Relaxed point defects in GeSn3O8 (P21/c)

Each is one defect in a periodic cell, named by the atoms that it adds and removes. Nearby atoms may have rearranged, and its site needn't be the most stable one. Unless it was free, the lattice is the bulk crystal's, which may come from another functional.

O in place of one Sn atom (Ge8O65Sn23, charge +2), loosely relaxed in r2SCAN:
96
Lattice="5.6072 -9.3682 -0.0072 -5.6072 -9.3682 0.0072 -4.2847 0 -10.3628" pbc="T T T"
Sn -7.065 -11.7 -10.357
Ge -4.274 -4.701 -10.359
Ge -4.295 -9.347 -10.333
Sn -7.076 -7.02 -10.334
O -5.796 -13.173 -9.625
O -3.125 -12.709 -9.614
O -5.808 -8.473 -9.591
O -0.185 -8.5 -9.643
O -8.747 -8.036 -9.605
O -3.119 -8.038 -9.602
O -5.774 -3.75 -9.622
O -3.103 -3.37 -9.637
O -4.338 -14.964 -8.679
O 1.263 -10.28 -8.682
O -4.368 -10.236 -8.636
O -4.328 -5.544 -8.645
O -7.165 -10.872 -8.517
O -1.561 -10.857 -8.548
O -1.557 -6.201 -8.54
O -7.173 -6.149 -8.519
Sn -3.233 -2.402 -7.852
Sn -3.235 -16.44 -7.752
Sn -5.967 -14.103 -7.781
Sn -3.26 -11.728 -7.795
Sn -0.36 -9.403 -7.782
Sn -3.248 -7.069 -7.779
Sn -5.966 -4.683 -7.779
Sn -6.021 -9.374 -7.686
O -7.711 -8.552 -7.06
O -2.018 -13.16 -7.007
O -2.052 -8.549 -7.014
O -2.051 -3.821 -7.019
O -4.844 -12.647 -6.877
O -4.874 -7.897 -6.864
O 0.699 -7.902 -6.889
O 0.789 -12.51 -6.838
O -6 -10.489 -5.975
O -0.519 -5.683 -5.951
O -3.471 -15.465 -5.947
O -0.469 -15.009 -5.948
O -3.382 -10.851 -5.907
O -0.425 -10.366 -5.919
O -3.42 -6.129 -5.927
O 2.307 -10.819 -5.742
Sn -2.166 -14.064 -5.202
Ge -4.907 -11.746 -5.17
Sn -2.129 -9.371 -5.174
Ge -4.939 -7 -5.179
Ge 0.619 -6.996 -5.212
Sn -2.166 -4.672 -5.188
Ge 0.566 -11.767 -5.111
O 3.143 -9.948 -5.03
O -6.382 -7.914 -4.473
O -0.854 -3.238 -4.451
O -3.796 -13.054 -4.398
O -0.916 -12.601 -4.406
O -3.774 -8.339 -4.409
O 1.726 -8.263 -4.39
O -0.9 -7.883 -4.44
O -3.825 -3.664 -4.411
O 3.231 -10.305 -3.678
O -4.998 -10.822 -3.475
O 0.581 -10.817 -3.469
O -4.98 -6.094 -3.476
O 0.594 -6.126 -3.487
O -2.228 -14.905 -3.366
O -2.221 -10.2 -3.334
O -2.216 -5.474 -3.337
Sn -1.02 -16.375 -2.651
Sn 1.695 -14.001 -2.575
Sn -1.04 -11.665 -2.55
Sn -3.907 -9.321 -2.584
Sn 1.607 -9.257 -2.631
Sn -1.051 -6.958 -2.581
Sn 1.719 -4.672 -2.575
Sn -0.967 -2.365 -2.603
O 2.887 -12.48 -1.891
O 2.924 -7.921 -1.864
O -2.72 -12.548 -1.822
O -2.731 -7.838 -1.821
O 0.065 -13.147 -1.685
O -5.534 -8.462 -1.701
O 0.022 -8.441 -1.678
O 0.079 -3.826 -1.696
O 4.43 -10.658 -0.865
O -1.146 -15.392 -0.796
O 1.508 -10.225 -0.781
O 1.537 -14.92 -0.728
O -1.151 -10.681 -0.742
O -4.09 -10.258 -0.736
O -1.158 -5.995 -0.746
O 1.527 -5.602 -0.745
Ge 0.005 -14.063 -0.001
Sn 2.797 -11.679 -0.031
Ge -5.602 -9.363 -0.015
Sn 2.825 -7.042 -0.022

O in place of one Sn atom (Ge8O65Sn23, charge -2), loosely relaxed in r2SCAN:
96
Lattice="5.6072 -9.3682 -0.0072 -5.6072 -9.3682 0.0072 -4.2847 0 -10.3628" pbc="T T T"
Ge -4.278 -14.087 -10.347
Sn -7.082 -11.715 -10.339
Ge -4.295 -9.355 -10.336
Sn -7.088 -7.038 -10.324
Ge -4.282 -4.669 -10.345
O -5.803 -13.206 -9.614
O -3.133 -12.698 -9.611
O -5.811 -8.487 -9.595
O -0.208 -8.516 -9.638
O -8.777 -8.008 -9.634
O -3.129 -8.012 -9.606
O -5.798 -3.758 -9.617
O -3.128 -3.345 -9.582
O -4.319 -14.996 -8.674
O 1.271 -10.274 -8.67
O -4.339 -10.225 -8.645
O -4.324 -5.542 -8.644
O -7.127 -10.909 -8.514
O -1.548 -10.853 -8.547
O -7.165 -6.159 -8.513
O -1.554 -6.199 -8.535
Sn -3.255 -11.719 -7.785
Sn -0.349 -9.396 -7.761
Sn -3.247 -7.059 -7.76
Sn -5.961 -4.691 -7.766
Sn -3.207 -16.508 -7.713
Sn -5.927 -14.133 -7.75
Sn -3.191 -2.343 -7.745
Sn -6.023 -9.378 -7.642
O -7.737 -8.628 -7.081
O -2.012 -13.171 -7.024
O -2.069 -8.555 -7.022
O -2.032 -3.848 -7.014
O -4.77 -12.725 -6.871
O 0.763 -12.532 -6.864
O -4.887 -7.851 -6.886
O 0.654 -7.861 -6.911
O -5.821 -10.461 -6.027
O -3.477 -15.455 -5.945
O -0.465 -14.988 -5.937
O -3.253 -10.926 -5.884
O -0.448 -10.358 -5.921
O -3.421 -6.134 -5.902
O -0.524 -5.702 -5.936
O 2.191 -10.857 -5.785
Sn -2.173 -14.062 -5.205
Ge -4.894 -11.716 -5.207
Sn -2.132 -9.371 -5.168
Ge -4.98 -7.038 -5.16
Ge 0.632 -7.019 -5.166
Sn -2.152 -4.682 -5.173
Ge 0.607 -11.739 -5.126
O -2.322 -0.789 -4.946
O -3.782 -13.034 -4.39
O -0.897 -12.602 -4.414
O -3.771 -8.368 -4.421
O 1.668 -8.244 -4.39
O -6.413 -7.881 -4.443
O -0.962 -7.849 -4.431
O -3.815 -3.673 -4.396
O -0.831 -3.262 -4.449
O 3.179 -10.392 -3.555
O -4.992 -10.844 -3.458
O 0.558 -10.83 -3.455
O 0.515 -6.045 -3.467
O -4.975 -6.099 -3.445
O -2.244 -14.874 -3.346
O -2.226 -10.194 -3.309
O -2.228 -5.466 -3.312
Sn -1.048 -16.393 -2.674
Sn 1.601 -9.225 -2.704
Sn 1.675 -14.004 -2.567
Sn -1.052 -11.675 -2.553
Sn -3.942 -9.316 -2.603
Sn -1.068 -6.958 -2.572
Sn 1.683 -4.648 -2.588
Sn -1.012 -2.34 -2.631
O -2.731 -12.554 -1.807
O 2.888 -12.528 -1.848
O 2.901 -7.911 -1.846
O -2.756 -7.834 -1.821
O 0.048 -13.153 -1.672
O -5.562 -8.485 -1.701
O 0.004 -8.449 -1.679
O 0.067 -3.778 -1.671
O -1.145 -15.409 -0.798
O 4.43 -10.668 -0.844
O 1.508 -10.21 -0.797
O 1.545 -14.913 -0.714
O -1.153 -10.707 -0.733
O -4.084 -10.256 -0.734
O -1.16 -5.996 -0.731
O 1.526 -5.567 -0.733
Sn 2.785 -11.663 -0.03
Ge -5.598 -9.354 -0.008
Sn 2.824 -7.036 -0.02

O in place of one Sn atom (Ge8O65Sn23, charge -4), loosely relaxed in r2SCAN:
96
Lattice="5.6072 -9.3682 -0.0072 -5.6072 -9.3682 0.0072 -4.2847 0 -10.3628" pbc="T T T"
Ge -4.205 -9.446 -10.236
O -5.78 -13.154 -9.623
O -3.1 -12.792 -9.559
O -0.181 -8.507 -9.637
O -8.712 -8.048 -9.603
O -5.806 -3.788 -9.626
O -3.133 -3.35 -9.605
O -5.802 -8.486 -9.502
O -3.069 -8.089 -9.46
O -4.322 -14.957 -8.677
O 1.299 -10.251 -8.653
O -4.344 -5.586 -8.684
O -4.368 -10.291 -8.555
O -1.555 -6.191 -8.575
O -7.155 -10.904 -8.524
O -1.526 -10.919 -8.503
O -7.157 -6.195 -8.526
Sn -3.237 -16.453 -7.779
Sn -5.958 -14.103 -7.805
Sn -3.233 -11.772 -7.765
Sn -0.363 -9.409 -7.787
Sn -5.967 -4.718 -7.788
Sn -3.236 -2.39 -7.769
Sn -6.011 -9.418 -7.682
Sn -3.237 -7.048 -7.749
O -2.03 -13.217 -7.018
O -7.705 -8.564 -6.961
O -2.081 -8.573 -7.041
O 0.665 -7.844 -6.996
O -2.061 -3.891 -7.038
O -4.888 -12.6 -6.894
O 0.724 -12.613 -6.908
O -4.885 -7.911 -6.852
O -3.418 -15.424 -6.005
O -0.46 -15.053 -5.957
O -0.471 -10.372 -5.963
O -0.444 -5.644 -5.989
O 2.204 -10.887 -5.94
O -3.407 -10.835 -5.921
O -6.112 -10.386 -5.887
O -3.403 -6.164 -5.911
Sn -2.116 -14.04 -5.173
Ge 0.678 -11.75 -5.166
Ge -4.944 -11.706 -5.179
Sn -2.11 -9.363 -5.19
Ge -4.956 -7.035 -5.156
Ge 0.689 -7.016 -5.218
Sn -2.09 -4.724 -5.172
Sn 3.311 -9.359 -5.048
O 1.762 -8.259 -4.569
O -0.987 -7.737 -4.645
O -6.474 -7.893 -4.459
O -3.78 -3.8 -4.477
O -3.797 -13.052 -4.449
O -0.876 -12.601 -4.445
O -3.794 -8.372 -4.413
O -0.836 -3.257 -4.447
O 0.786 -10.962 -3.564
O -4.929 -10.876 -3.46
O -5.025 -6.157 -3.45
O 0.57 -6.061 -3.52
O -2.23 -14.887 -3.361
O -2.24 -10.247 -3.391
O 3.514 -10.16 -3.304
O -2.228 -5.569 -3.343
Sn -1.092 -16.419 -2.588
Sn -3.888 -13.98 -2.596
Sn 1.695 -14.022 -2.607
Sn -3.897 -9.353 -2.591
Sn -0.983 -7.049 -2.647
Sn -1.05 -2.262 -2.611
Sn -0.818 -11.471 -2.547
O -0.125 -8.884 -2.511
O -2.626 -12.517 -1.868
O 2.88 -7.835 -1.857
O -2.697 -7.888 -1.826
O -2.664 -3.252 -1.816
O 0.104 -13.132 -1.676
O -5.509 -8.491 -1.686
O 0.092 -3.739 -1.713
O 0.178 -8.191 -1.207
O -1.127 -15.368 -0.75
O -1.183 -5.958 -0.809
O 1.551 -14.965 -0.75
O -1.187 -10.644 -0.704
O -4.065 -10.261 -0.728
O 1.518 -5.523 -0.737
O -1.102 -1.381 -0.714
O 1.424 -10.365 -0.614
Sn 2.755 -7.093 -0.066
Ge 0.024 -14.08 -0.016
Sn -2.793 -11.733 -0.025
Sn 2.765 -11.674 -0.044
Sn -2.746 -7.053 0.003
Ge -0.021 -4.661 -0.04
Ge 0.005 -0.016 -0.008

O in place of one Sn atom (Ge8O65Sn23, charge +1, atomic moments summing to 2.6 μB), loosely relaxed in r2SCAN:
96
Lattice="5.6072 -9.3682 -0.0072 -5.6072 -9.3682 0.0072 -4.2847 0 -10.3628" pbc="T T T"
Ge -4.28 -14.056 -10.356
Sn -7.073 -11.697 -10.353
Ge -4.276 -4.687 -10.36
Ge -4.29 -9.351 -10.346
Sn -7.089 -7.007 -10.347
O -5.799 -13.166 -9.618
O -3.129 -12.698 -9.605
O -5.802 -8.454 -9.626
O -0.184 -8.502 -9.637
O -8.735 -8.037 -9.595
O -3.118 -8.034 -9.611
O -5.777 -3.753 -9.622
O -3.109 -3.357 -9.615
O -4.331 -14.954 -8.667
O 1.269 -10.272 -8.672
O -4.373 -10.22 -8.639
O -4.327 -5.545 -8.65
O -1.555 -10.855 -8.548
O -7.172 -10.846 -8.522
O -7.165 -6.155 -8.522
O -1.55 -6.202 -8.54
Sn -5.967 -14.099 -7.782
Sn -3.257 -11.708 -7.79
Sn -0.356 -9.4 -7.773
Sn -6.036 -9.313 -7.751
Sn -3.243 -7.068 -7.788
Sn -5.966 -4.685 -7.779
Sn -3.226 -2.382 -7.814
Sn -3.223 -16.449 -7.742
O -2.027 -13.167 -7.013
O -7.677 -8.526 -6.971
O -2.055 -8.546 -7.02
O -2.048 -3.825 -7.023
O -4.867 -12.608 -6.872
O 0.772 -12.526 -6.85
O -4.86 -7.907 -6.871
O 0.709 -7.905 -6.88
O -6.004 -10.636 -6.113
O -3.475 -15.444 -5.952
O -0.467 -15.027 -5.953
O -0.523 -5.67 -5.959
O -3.355 -10.867 -5.892
O -0.442 -10.361 -5.924
O -3.405 -6.126 -5.937
O 2.258 -10.878 -5.746
Sn -2.145 -14.071 -5.203
Sn -2.128 -9.366 -5.177
Ge -4.914 -6.991 -5.199
Ge 0.61 -6.975 -5.222
Sn -2.161 -4.658 -5.185
Ge -4.851 -11.775 -5.134
Ge 0.581 -11.75 -5.124
O 3.063 -9.959 -4.987
O -6.356 -7.975 -4.487
O -3.759 -13.062 -4.377
O -0.905 -12.602 -4.413
O -3.786 -8.346 -4.417
O -0.899 -7.874 -4.447
O -3.834 -3.682 -4.406
O -0.818 -3.264 -4.437
O 1.766 -8.169 -4.33
O 3.188 -10.343 -3.607
O -5.032 -10.78 -3.52
O 0.56 -10.804 -3.474
O -4.995 -6.123 -3.483
O 0.589 -6.116 -3.488
O -2.225 -14.919 -3.368
O -2.231 -10.201 -3.334
O -2.226 -5.486 -3.343
Sn -1.025 -16.37 -2.63
Sn 1.684 -14.012 -2.581
Sn -1.043 -11.667 -2.556
Sn -3.908 -9.315 -2.59
Sn 1.628 -9.288 -2.62
Sn -1.048 -6.964 -2.587
Sn 1.721 -4.68 -2.566
Sn -0.992 -2.351 -2.619
O 2.886 -12.504 -1.877
O 2.925 -7.924 -1.855
O -2.721 -12.55 -1.819
O -2.735 -7.831 -1.83
O 0.058 -13.152 -1.689
O -5.538 -8.465 -1.712
O 0.031 -8.45 -1.691
O 0.086 -3.801 -1.697
O 4.428 -10.655 -0.862
O -1.149 -15.391 -0.787
O 1.509 -10.235 -0.771
O -1.156 -5.989 -0.756
O 1.53 -14.915 -0.733
O -1.156 -10.684 -0.746
O -4.096 -10.259 -0.749
O 1.528 -5.595 -0.737
Sn 2.799 -11.685 -0.028
Ge -5.596 -9.355 -0.01
Sn 2.828 -7.043 -0.017

O in place of one Sn atom (Ge8O65Sn23, charge -1, atomic moments summing to 0.9 μB), loosely relaxed in r2SCAN:
96
Lattice="5.6072 -9.3682 -0.0072 -5.6072 -9.3682 0.0072 -4.2847 0 -10.3628" pbc="T T T"
Ge -4.28 -14.085 -10.348
Sn -7.069 -11.714 -10.344
Ge -4.302 -9.351 -10.331
Sn -7.095 -7.03 -10.329
Ge -4.28 -4.686 -10.347
O -5.802 -13.204 -9.613
O -3.133 -12.696 -9.611
O -5.819 -8.482 -9.599
O -0.208 -8.521 -9.637
O -8.775 -8.006 -9.629
O -3.134 -8.021 -9.601
O -5.792 -3.754 -9.618
O -3.121 -3.353 -9.604
O -4.316 -14.981 -8.664
O 1.269 -10.278 -8.675
O -4.365 -10.226 -8.626
O -4.324 -5.538 -8.636
O -7.125 -10.917 -8.505
O -1.556 -10.854 -8.543
O -7.165 -6.161 -8.509
O -1.555 -6.208 -8.53
Sn -5.936 -14.132 -7.753
Sn -3.261 -11.725 -7.79
Sn -0.352 -9.399 -7.763
Sn -3.252 -7.068 -7.761
Sn -5.968 -4.685 -7.768
Sn -3.204 -2.368 -7.791
Sn -3.214 -16.5 -7.719
Sn -6.048 -9.359 -7.669
O -7.749 -8.628 -7.068
O -2.016 -13.158 -7.007
O -2.069 -8.562 -7.018
O -2.042 -3.85 -7.017
O -4.816 -12.677 -6.87
O 0.775 -12.514 -6.853
O -4.884 -7.883 -6.873
O 0.66 -7.871 -6.904
O -5.907 -10.446 -5.955
O -3.473 -15.465 -5.94
O -0.455 -14.989 -5.946
O -3.345 -10.877 -5.9
O -0.442 -10.362 -5.912
O -3.421 -6.151 -5.902
O -0.515 -5.694 -5.931
O 2.263 -10.862 -5.787
Sn -2.158 -14.083 -5.2
Ge -4.899 -11.752 -5.175
Sn -2.136 -9.365 -5.164
Ge -4.976 -7.043 -5.154
Ge 0.634 -7.023 -5.171
Sn -2.161 -4.691 -5.18
Ge 0.599 -11.746 -5.118
O -2.362 -0.653 -5.017
O -3.777 -13.053 -4.393
O -0.9 -12.601 -4.412
O -3.771 -8.37 -4.411
O 1.679 -8.278 -4.396
O -6.418 -7.877 -4.444
O -0.948 -7.853 -4.431
O -3.815 -3.67 -4.406
O -0.844 -3.256 -4.45
O 3.237 -10.342 -3.64
O -4.983 -10.856 -3.451
O 0.583 -10.838 -3.45
O 0.545 -6.078 -3.464
O -4.97 -6.097 -3.447
O -2.232 -14.88 -3.339
O -2.22 -10.204 -3.318
O -2.218 -5.456 -3.311
Sn -1.035 -16.396 -2.665
Sn 1.601 -9.232 -2.678
Sn 1.678 -13.999 -2.571
Sn -1.045 -11.677 -2.553
Sn -3.928 -9.321 -2.593
Sn -1.064 -6.956 -2.572
Sn 1.696 -4.663 -2.58
Sn -0.994 -2.352 -2.618
O 2.876 -12.488 -1.876
O -2.729 -12.552 -1.811
O 2.908 -7.921 -1.846
O -2.75 -7.833 -1.822
O 0.051 -13.154 -1.673
O -5.552 -8.49 -1.701
O 0.004 -8.449 -1.677
O 0.067 -3.802 -1.678
O 4.43 -10.666 -0.852
O -1.14 -15.415 -0.792
O 1.507 -10.21 -0.789
O 1.551 -14.901 -0.715
O -1.148 -10.703 -0.735
O -4.08 -10.258 -0.727
O -1.159 -5.999 -0.73
O 1.529 -5.581 -0.73
Sn 2.787 -11.664 -0.029
Ge -5.595 -9.351 -0.008
Sn 2.825 -7.044 -0.015

O in place of one Sn atom (Ge8O65Sn23, charge -3, atomic moments summing to 0.9 μB), loosely relaxed in r2SCAN:
96
Lattice="5.6072 -9.3682 -0.0072 -5.6072 -9.3682 0.0072 -4.2847 0 -10.3628" pbc="T T T"
Ge -4.19 -9.487 -10.197
O -5.781 -13.161 -9.621
O -3.102 -12.779 -9.565
O -0.176 -8.506 -9.633
O -8.701 -8.05 -9.606
O -5.808 -3.803 -9.638
O -3.13 -3.33 -9.612
O -5.774 -8.508 -9.538
O -3.105 -8.053 -9.517
O -4.312 -14.957 -8.669
O 1.299 -10.244 -8.655
O -4.333 -5.573 -8.681
O -1.551 -6.199 -8.566
O -7.156 -10.889 -8.518
O -1.521 -10.929 -8.494
O -4.361 -10.297 -8.529
O -7.14 -6.215 -8.527
Sn -3.234 -16.459 -7.781
Sn -5.952 -14.103 -7.799
Sn -3.225 -11.786 -7.752
Sn -0.364 -9.413 -7.787
Sn -3.246 -7.051 -7.76
Sn -5.961 -4.722 -7.786
Sn -3.245 -2.378 -7.769
Sn -6.008 -9.417 -7.672
O -2.059 -3.878 -7.059
O -2.039 -13.245 -7.025
O -7.706 -8.567 -6.95
O -2.081 -8.564 -7.044
O 0.663 -7.847 -6.994
O -4.883 -12.607 -6.885
O 0.713 -12.599 -6.909
O -4.888 -7.907 -6.859
O -3.422 -15.449 -5.994
O -0.463 -15.055 -5.957
O -0.479 -10.357 -5.957
O -0.461 -5.653 -5.979
O 2.192 -10.876 -5.935
O -3.398 -10.848 -5.906
O -6.106 -10.383 -5.884
O -3.405 -6.161 -5.916
Sn -2.128 -14.061 -5.179
Ge -4.949 -11.709 -5.174
Ge 0.663 -11.728 -5.164
Sn -2.125 -9.363 -5.193
Ge -4.961 -7.028 -5.157
Ge 0.678 -7.024 -5.229
Sn -2.119 -4.686 -5.205
Sn 3.305 -9.355 -5.037
O 1.719 -8.286 -4.552
O -0.991 -7.75 -4.587
O -0.898 -12.612 -4.464
O -6.484 -7.881 -4.457
O -3.801 -3.773 -4.482
O -0.841 -3.258 -4.45
O -3.801 -13.062 -4.442
O -3.802 -8.371 -4.415
O 0.723 -10.96 -3.544
O -4.917 -10.884 -3.454
O 0.586 -6.075 -3.511
O -2.196 -10.194 -3.358
O -5.023 -6.157 -3.447
O -2.25 -5.507 -3.364
O -2.221 -14.876 -3.349
O 3.513 -10.155 -3.298
Sn -1.024 -6.933 -2.682
Sn -1.095 -16.421 -2.582
Sn -3.884 -13.985 -2.589
Sn 1.673 -13.997 -2.616
Sn -0.881 -11.575 -2.575
Sn -3.898 -9.35 -2.596
Sn -1.052 -2.26 -2.616
O -0.082 -8.956 -2.495
O -2.647 -12.511 -1.858
O -2.633 -7.898 -1.845
O 2.867 -7.814 -1.844
O -2.681 -3.233 -1.819
O 0.088 -13.151 -1.669
O -5.497 -8.482 -1.684
O 0.075 -3.757 -1.72
O 0.162 -8.264 -1.333
O 1.573 -14.961 -0.756
O -1.145 -5.997 -0.801
O -1.103 -15.371 -0.742
O -1.153 -10.663 -0.721
O -4.048 -10.248 -0.73
O 1.526 -5.523 -0.733
O -1.093 -1.381 -0.715
O 1.461 -10.326 -0.587
Sn 2.798 -7.07 -0.054
Ge 0.038 -14.083 -0.004
Sn -2.778 -11.715 -0.009
Sn 2.777 -11.673 -0.038
Ge -5.598 -9.384 -0.003
Sn -2.746 -7.057 -0.003
Ge -0.001 -4.653 -0.031

Ge in place of one O atom (Ge9O63Sn24, charge +2), loosely relaxed in r2SCAN:
96
Lattice="5.6072 -9.3682 -0.0072 -5.6072 -9.3682 0.0072 -4.2847 0 -10.3628" pbc="T T T"
Sn -1.605 -6.981 -10.363
Sn -6.999 -6.947 -10.35
Ge -4.157 -17.193 -10.294
Ge -4.214 -14.006 -10.348
Sn -6.978 -11.812 -10.349
Ge -4.097 -0.741 -10.263
O -5.793 -13.291 -9.626
O -3.158 -12.689 -9.574
O -5.863 -8.519 -9.641
O -3.202 -8.006 -9.596
O -5.842 -3.808 -9.625
O -3.196 -3.224 -9.643
O -0.252 -8.261 -9.493
O -4.338 -10.25 -8.667
O -4.317 -5.517 -8.665
O -4.282 -14.96 -8.637
O -7.187 -10.879 -8.56
O -1.562 -10.829 -8.555
O 1.185 -10.462 -8.499
O -7.111 -6.185 -8.494
O -1.611 -6.119 -8.534
Sn -5.961 -9.421 -7.778
Sn -3.263 -7.04 -7.766
Sn -5.919 -14.141 -7.724
Sn -3.23 -11.7 -7.746
Sn -0.364 -9.368 -7.736
Sn -5.937 -4.678 -7.742
Sn -3.179 -2.455 -7.679
Sn -3.147 -16.306 -7.608
O -7.711 -8.582 -7.093
O -2.057 -13.204 -7.025
O -2.05 -8.498 -7.003
O -2 -3.894 -7.001
O -4.871 -12.59 -6.891
O -4.907 -7.898 -6.904
O 0.787 -7.893 -6.868
O 0.769 -12.64 -6.814
O -0.533 -15.066 -5.962
O -6.116 -10.384 -5.966
O -3.43 -10.793 -5.915
O 2.214 -10.843 -5.886
O -0.476 -10.372 -5.935
O -3.445 -6.122 -5.932
O -0.477 -5.73 -5.922
O -3.413 -15.454 -5.822
Sn -2.115 -13.979 -5.158
Ge -4.947 -11.69 -5.19
Ge 0.686 -11.698 -5.161
Sn -2.129 -9.358 -5.179
Ge -4.953 -7.012 -5.21
Sn -2.135 -4.725 -5.167
Sn -2.148 -0.009 -5.2
Ge 0.668 -7.037 -5.145
O -6.489 -7.906 -4.519
O -0.85 -3.249 -4.484
O -3.784 -12.992 -4.419
O -0.827 -12.577 -4.426
O -3.789 -8.332 -4.443
O 1.839 -8.344 -4.41
O -0.842 -7.923 -4.428
O -3.757 -3.663 -4.412
O -5.049 -10.795 -3.495
O 0.626 -10.82 -3.465
O -5.05 -6.095 -3.541
O 0.608 -6.137 -3.461
O -2.238 -14.834 -3.324
O -2.216 -10.195 -3.347
O 3.409 -10.155 -3.334
O -2.227 -5.533 -3.329
Sn -1.1 -16.344 -2.724
Sn -1.091 -2.356 -2.67
Sn 1.662 -14.022 -2.632
Sn -1.019 -11.661 -2.588
Sn -3.911 -9.313 -2.641
Sn 1.697 -9.323 -2.585
Sn -1.027 -7.003 -2.589
Sn 1.652 -4.597 -2.623
O 2.828 -12.54 -1.867
O -2.654 -12.615 -1.833
O -5.471 -8.284 -1.808
O -2.717 -7.858 -1.809
O 2.887 -7.826 -1.822
O 0.021 -13.215 -1.696
O 0.056 -8.486 -1.694
O 0.026 -3.781 -1.718
O -3.934 -10.451 -0.901
O -1.09 -6.013 -0.761
O -1.178 -1.47 -0.797
O 1.59 -14.866 -0.734
O -1.081 -10.758 -0.738
O 1.557 -10.214 -0.724
O 1.552 -5.471 -0.736
O -0.942 -15.618 -0.646
Sn 2.75 -11.742 -0.013
Ge -0.003 -9.377 -0.004
Ge -0.009 -4.638 -0.001

Ge in place of one O atom (Ge9O63Sn24, charge +4), loosely relaxed in r2SCAN:
96
Lattice="5.6072 -9.3682 -0.0072 -5.6072 -9.3682 0.0072 -4.2847 0 -10.3628" pbc="T T T"
Ge -4.265 -4.628 -10.359
Ge -4.026 -16.564 -10.273
Sn -7.07 -11.717 -10.342
Sn -6.831 -6.971 -10.319
O 0.015 -8.422 -9.692
O -5.821 -13.227 -9.612
O -5.805 -8.543 -9.602
O -3.148 -8.067 -9.592
O -5.831 -3.833 -9.624
O -3.171 -3.27 -9.621
O -3.128 -12.71 -9.541
O -4.306 -15.089 -8.752
O -4.302 -10.285 -8.663
O 1.313 -10.26 -8.652
O -4.314 -5.575 -8.682
O -1.499 -10.84 -8.562
O -1.497 -6.267 -8.55
O -7.138 -10.905 -8.508
O -7.124 -6.2 -8.511
Sn -3.233 -7.071 -7.763
Sn -5.933 -14.14 -7.74
Sn -3.182 -11.698 -7.713
Sn -5.914 -9.462 -7.739
Sn -0.311 -9.384 -7.718
Sn -5.909 -4.699 -7.734
Sn -3.194 -2.42 -7.734
Sn -3.093 -16.32 -7.531
O -7.663 -8.59 -7.067
O -2.047 -3.933 -7.052
O -2.046 -13.247 -7.034
O -2.023 -8.535 -7.02
O -4.835 -12.626 -6.895
O 0.742 -12.58 -6.88
O -4.878 -7.928 -6.891
O 0.804 -7.878 -6.891
O -0.522 -15.09 -5.946
O -3.418 -10.807 -5.893
O 2.196 -10.843 -5.93
O -6.093 -10.411 -5.933
O -0.47 -10.372 -5.93
O -3.441 -6.15 -5.931
O -0.478 -5.738 -5.943
O -3.415 -15.441 -5.794
Ge -4.935 -11.712 -5.176
Ge 0.678 -11.706 -5.175
Sn -2.135 -9.358 -5.173
Ge -4.945 -7.045 -5.203
Sn -2.144 -4.733 -5.197
Sn -2.148 -0.054 -5.195
Sn -2.109 -13.975 -5.145
Ge 0.663 -7.033 -5.142
O -6.476 -7.96 -4.491
O -0.848 -3.273 -4.5
O -3.776 -12.993 -4.404
O -0.843 -12.569 -4.43
O 1.843 -8.351 -4.423
O -3.794 -8.341 -4.409
O -0.841 -7.93 -4.44
O -3.787 -3.69 -4.435
O 0.602 -10.836 -3.482
O -5.055 -6.185 -3.471
O 0.608 -6.138 -3.462
O -5.056 -10.807 -3.442
O -2.222 -14.816 -3.294
O -2.232 -10.151 -3.314
O 3.372 -10.214 -3.346
O -2.243 -5.547 -3.349
Sn -1.15 -16.397 -2.734
Sn 1.645 -14.059 -2.654
Sn -1.118 -2.41 -2.693
Sn -1.056 -11.635 -2.599
Sn 1.661 -9.355 -2.613
Sn -3.938 -9.302 -2.6
Sn -1.033 -7.014 -2.618
Sn 1.649 -4.593 -2.614
O 2.834 -12.635 -1.834
O -2.736 -12.508 -1.823
O 2.87 -7.882 -1.834
O -2.749 -7.821 -1.778
O 0.041 -13.161 -1.713
O 0.049 -8.493 -1.686
O 0.04 -3.759 -1.699
O -5.546 -8.371 -1.563
O 4.349 -10.811 -0.861
O -1.053 -5.99 -0.802
O -1.058 -15.512 -0.709
O 1.43 -15.014 -0.695
O -1.131 -10.742 -0.735
O 1.536 -10.272 -0.748
O -4.075 -10.181 -0.681
O 1.566 -5.478 -0.737
Ge 0.007 -13.827 -0.009
Sn 2.753 -11.772 -0.01
Ge 0.019 -9.42 -0.003
Sn 2.659 -7.022 -0.043
Ge -0.11 -0.429 -0.036
